Relaxed point defects in CuHg2AlSe4 (I-4)

Each is one defect in a periodic cell, named by the atoms that it adds and removes. Nearby atoms may have rearranged, and its site needn't be the most stable one. Unless it was free, the lattice is the bulk crystal's, which may come from another functional.

One interstitial N atom (Al6Cu6Hg12NSe24, charge -1), loosely relaxed in r2SCAN:
49
Lattice="2.9578 -8.8735 -5.7653 2.9578 8.8735 -5.7653 8.8735 -2.9578 5.7653" pbc="T T T"
Hg 6.087 -2.759 -8.878
Se 4.338 4.486 -7.331
Se 7.756 -4.419 -7.175
Se 4.216 -1.484 -7.239
Se 10.111 -1.399 -7.185
Se 7.651 1.51 -7.192
Hg 5.845 -5.826 -6.047
Cu 3.213 2.976 -5.925
Cu 8.919 -2.898 -5.754
Hg 6 -0.112 -5.806
Hg 11.742 0.066 -5.636
Se 7.353 -7.457 -4.369
Se 4.47 -4.115 -4.413
Se 4.566 1.624 -4.379
Se 4.565 7.865 -4.427
Se 10.356 -4.096 -4.27
Se 7.442 -1.725 -4.274
Se 13.264 -1.678 -4.292
Se 7.332 4.206 -4.309
Se 10.277 1.777 -4.234
Se 2.254 3.895 -4
Hg 3.096 -5.908 -3.026
Al 6.003 -8.748 -2.883
Hg 8.799 -5.786 -2.859
Al 5.869 -2.895 -2.882
Hg 2.831 0.155 -2.917
Al 11.83 -2.904 -2.797
Hg 8.826 0.035 -2.758
Al 5.922 2.914 -2.85
Al 11.797 3.001 -2.826
Hg 8.828 5.736 -2.691
Se 4.584 -1.406 -1.503
Se 1.02 1.589 -1.503
Se 7.088 -4.323 -1.386
Se 10.602 -1.426 -1.351
Se 7.1 1.459 -1.375
Se 10.406 -7.316 -1.33
Se 10.515 4.279 -1.231
Cu 11.733 -11.769 -0.044
Cu 5.891 -5.863 0.024
Cu 11.766 -5.822 0.004
Hg 2.962 -2.914 0.006
Cu 5.78 0.005 0.037
Hg 8.781 -2.79 0.089
Hg 8.746 2.797 0.333
Se 10.248 -4.598 1.451
Se 7.107 -1.329 1.535
N 9.322 1.148 1.59
Al 8.529 0.124 2.83

One interstitial N atom (Al6Cu6Hg12NSe24, charge +1), loosely relaxed in r2SCAN:
49
Lattice="2.9578 -8.8735 -5.7653 2.9578 8.8735 -5.7653 8.8735 -2.9578 5.7653" pbc="T T T"
Hg 6.003 -2.883 -8.62
Hg 5.88 2.945 -8.633
Se 7.602 -4.417 -7.16
Se 4.24 -1.496 -7.189
Se 10.124 -1.429 -7.196
Se 7.681 1.485 -7.238
Se 4.209 4.46 -7.167
Hg 5.81 -5.851 -5.811
Cu 2.953 -2.932 -5.753
Cu 8.861 -2.903 -5.779
Hg 5.883 0.131 -5.828
Cu 8.85 2.91 -5.696
Hg 5.994 5.805 -5.665
Se 7.399 -7.576 -4.417
Se 7.274 -1.734 -4.394
Se 4.313 1.71 -4.379
Se 4.502 7.642 -4.377
Se 4.392 -4.185 -4.29
Se 10.308 -4.125 -4.281
Se 13.324 -1.736 -4.336
Se 10.363 1.681 -4.286
Se 7.314 3.993 -4.177
Hg 9.126 -0.454 -3.14
Al 5.96 -8.858 -2.933
Hg 8.829 -5.923 -2.858
Al 11.896 -2.987 -2.86
Hg 3.005 -0.081 -2.878
Hg 8.718 5.843 -2.878
Al 5.888 -2.974 -2.842
Al 5.683 2.8 -2.748
N 6.26 1.392 -1.712
Se 1.235 1.504 -1.512
Se 10.659 4.547 -1.509
Se 10.593 -7.361 -1.442
Se 7.114 -4.452 -1.389
Se 10.681 -1.581 -1.36
Se 4.687 -1.512 -1.357
Se 7.991 1.276 -1.287
Cu 6.137 0.245 -0.16
Hg 8.921 -8.849 0.003
Hg 8.795 -2.941 0.025
Cu 0.069 0.037 -0.018
Cu 11.763 0.079 -0.004
Hg 9.064 3.3 0.186
Se 10.318 -4.665 1.42
Se 7.294 -1.175 1.424
Se 10.367 1.312 1.474
Al 8.856 0.056 2.85
Al 8.895 -5.924 2.897

One interstitial N atom (Al6Cu6Hg12NSe24, charge -2, atomic moments summing to 0.8 μB), loosely relaxed in r2SCAN:
49
Lattice="2.9578 -8.8735 -5.7653 2.9578 8.8735 -5.7653 8.8735 -2.9578 5.7653" pbc="T T T"
Al 8.759 -0.037 -8.713
Hg 5.915 -3.043 -8.611
Se 10.095 -1.469 -7.31
Se 7.668 -4.514 -7.178
Se 4.212 -1.439 -7.204
Se 7.616 1.456 -7.211
Se 4.276 4.461 -7.218
Hg 5.637 -5.935 -5.97
Cu 8.851 -2.906 -5.854
Cu 3.042 2.992 -5.761
Cu 2.99 -2.809 -5.69
Hg 5.871 0.071 -5.731
Se 7.042 -7.662 -4.468
Se 7.403 -1.698 -4.37
Se 13.323 -1.663 -4.362
Se 7.353 4.184 -4.424
Se 4.562 -4.096 -4.262
Se 10.403 -3.907 -4.335
Se 4.383 1.673 -4.277
Se 10.4 1.725 -4.349
Se 4.329 7.559 -4.342
N 10.136 -7.292 -4.143
Hg 3.008 -5.9 -3.036
Al 5.912 2.937 -2.954
Hg 8.91 -5.99 -2.947
Al 11.911 -2.858 -2.879
Hg 8.888 0.004 -2.947
Al 11.835 2.957 -2.853
Al 6.079 -2.967 -2.823
Hg 8.877 5.713 -2.837
Hg 3.033 -0.075 -2.477
Se 1.15 1.419 -1.621
Se 7.202 1.505 -1.572
Se 7.348 -4.517 -1.456
Se 10.639 -1.407 -1.432
Se 4.954 -1.47 -1.293
Se 10.537 4.304 -1.343
Se 11.073 -7.761 -0.923
Hg 8.81 -8.758 -0.264
Hg 2.997 -2.84 -0.061
Cu 5.955 -5.924 -0.045
Hg 9.05 -2.97 0.023
Hg 8.686 2.935 0.285
Cu 6.171 0.368 0.446
Se 7.402 -1.462 1.472
Se 10.415 1.208 1.454
Se 10.398 -4.658 1.556
Al 8.357 0.507 2.569
Cu 8.874 -2.931 5.694

One interstitial N atom (Al6Cu6Hg12NSe24, atomic moments summing to 0.7 μB), loosely relaxed in r2SCAN:
49
Lattice="2.9578 -8.8735 -5.7653 2.9578 8.8735 -5.7653 8.8735 -2.9578 5.7653" pbc="T T T"
Hg 6.143 -2.636 -8.794
Se 4.206 -1.494 -7.255
Se 4.277 4.495 -7.269
Se 7.673 -4.413 -7.184
Se 10.085 -1.418 -7.192
Se 7.644 1.523 -7.2
Hg 5.826 -5.865 -5.921
Cu 3.248 2.895 -5.86
Cu 8.876 -2.915 -5.752
Hg 6.001 -0.1 -5.848
Hg 11.747 0.046 -5.692
Cu 8.845 3.004 -5.734
Se 4.575 7.876 -4.468
Se 7.376 -7.478 -4.361
Se 4.427 -4.126 -4.379
Se 10.343 -4.109 -4.284
Se 7.416 -1.71 -4.283
Se 13.263 -1.674 -4.304
Se 4.567 1.594 -4.323
Se 10.294 1.764 -4.268
Se 7.336 4.211 -4.304
Se 2.31 3.93 -3.913
Hg 3.03 -5.903 -2.982
Al 5.992 -8.751 -2.887
Al 5.857 -2.894 -2.882
Hg 2.794 0.112 -2.901
Hg 8.793 -5.782 -2.843
Al 11.818 -2.899 -2.826
Hg 8.83 0.049 -2.809
Al 5.921 2.947 -2.834
Al 11.785 2.997 -2.837
Hg 8.825 5.766 -2.703
Se 4.585 -1.396 -1.503
Se 1.04 1.595 -1.512
Se 10.432 -7.325 -1.379
Se 7.074 -4.334 -1.395
Se 10.591 -1.429 -1.358
Se 7.121 1.486 -1.368
Se 10.519 4.307 -1.256
Cu 11.732 -11.752 -0.058
Cu 11.775 -5.852 -0.012
Hg 2.993 -2.921 -0.004
Cu 5.797 0.017 0.007
Hg 8.786 -2.843 0.066
Hg 8.77 2.83 0.291
Se 10.257 -4.629 1.434
Se 7.136 -1.321 1.488
N 9.415 1.194 1.629
Al 8.548 0.086 2.809
